Relaxed crystal structures

NaAl2TaN4 (R-3m), relaxed in r2SCAN:
{"group": "R-3m", "cell": {"a": 3.115, "c": 32.613}, "sites": [["Ta", "3a", 0, 0, 0], ["Na", "3b", 0, 0, 0.5], ["Al", "6c", 0, 0, 0.24], ["N", "6c", 0, 0, 0.3006], ["N", "6c", 0, 0, 0.1095]]}

NaBe2AlO4 (R-3m), relaxed in r2SCAN:
{"group": "R-3m", "cell": {"a": 2.782, "c": 29.197}, "sites": [["Al", "3a", 0, 0, 0], ["Na", "3b", 0, 0, 0.5], ["Be", "6c", 0, 0, 0.2438], ["O", "6c", 0, 0, 0.2995], ["O", "6c", 0, 0, 0.1088]]}

Be2AuAlO4 (P-3m1), relaxed in r2SCAN:
{"group": "P-3m1", "cell": {"a": 2.806, "c": 10.493}, "sites": [["Al", "1a", 0, 0, 0], ["Au", "1b", 0, 0, 0.5], ["O", "2d", "1/3", "2/3", 0.0937], ["Be", "2d", "1/3", "2/3", 0.2497], ["O", "2c", 0, 0, 0.2947]]}

Be2AuAlO4 (P-3m1), relaxed in r2SCAN:
{"group": "P-3m1", "cell": {"a": 2.808, "c": 20.993}, "sites": [["Al", "1a", 0, 0, 0], ["O", "2d", "1/3", "2/3", 0.046], ["Au", "2d", "1/3", "2/3", 0.1477], ["O", "2d", "1/3", "2/3", 0.2503], ["Be", "2c", 0, 0, 0.273], ["O", "2c", 0, 0, 0.3512], ["Be", "2d", "1/3", "2/3", 0.3756], ["O", "2d", "1/3", "2/3", 0.4532], ["Al", "1b", 0, 0, 0.5]]}

AgBe3AlO5 (R3m), relaxed in r2SCAN:
{"group": "R3m", "cell": {"a": 2.774, "c": 38.037}, "sites": [["Al", "3a", 0, 0, 0], ["O", "3a", 0, 0, 0.6927], ["Be", "3a", 0, 0, 0.7356], ["O", "3a", 0, 0, 0.0825], ["Be", "3a", 0, 0, 0.1257], ["O", "3a", 0, 0, 0.8054], ["Ag", "3a", 0, 0, 0.8617], ["O", "3a", 0, 0, 0.918], ["Be", "3a", 0, 0, 0.2643], ["O", "3a", 0, 0, 0.3073]]}

AgBe3AlO5 (R-3m), relaxed in r2SCAN:
{"group": "R-3m", "cell": {"a": 2.776, "c": 76.052}, "sites": [["Al", "3a", 0, 0, 0], ["Al", "3b", 0, 0, 0.5], ["O", "6c", 0, 0, 0.3462], ["Ag", "6c", 0, 0, 0.3741], ["O", "6c", 0, 0, 0.4022], ["Be", "6c", 0, 0, 0.0754], ["O", "6c", 0, 0, 0.097], ["Be", "6c", 0, 0, 0.4372], ["O", "6c", 0, 0, 0.4587], ["Be", "6c", 0, 0, 0.1322], ["O", "6c", 0, 0, 0.1537]]}
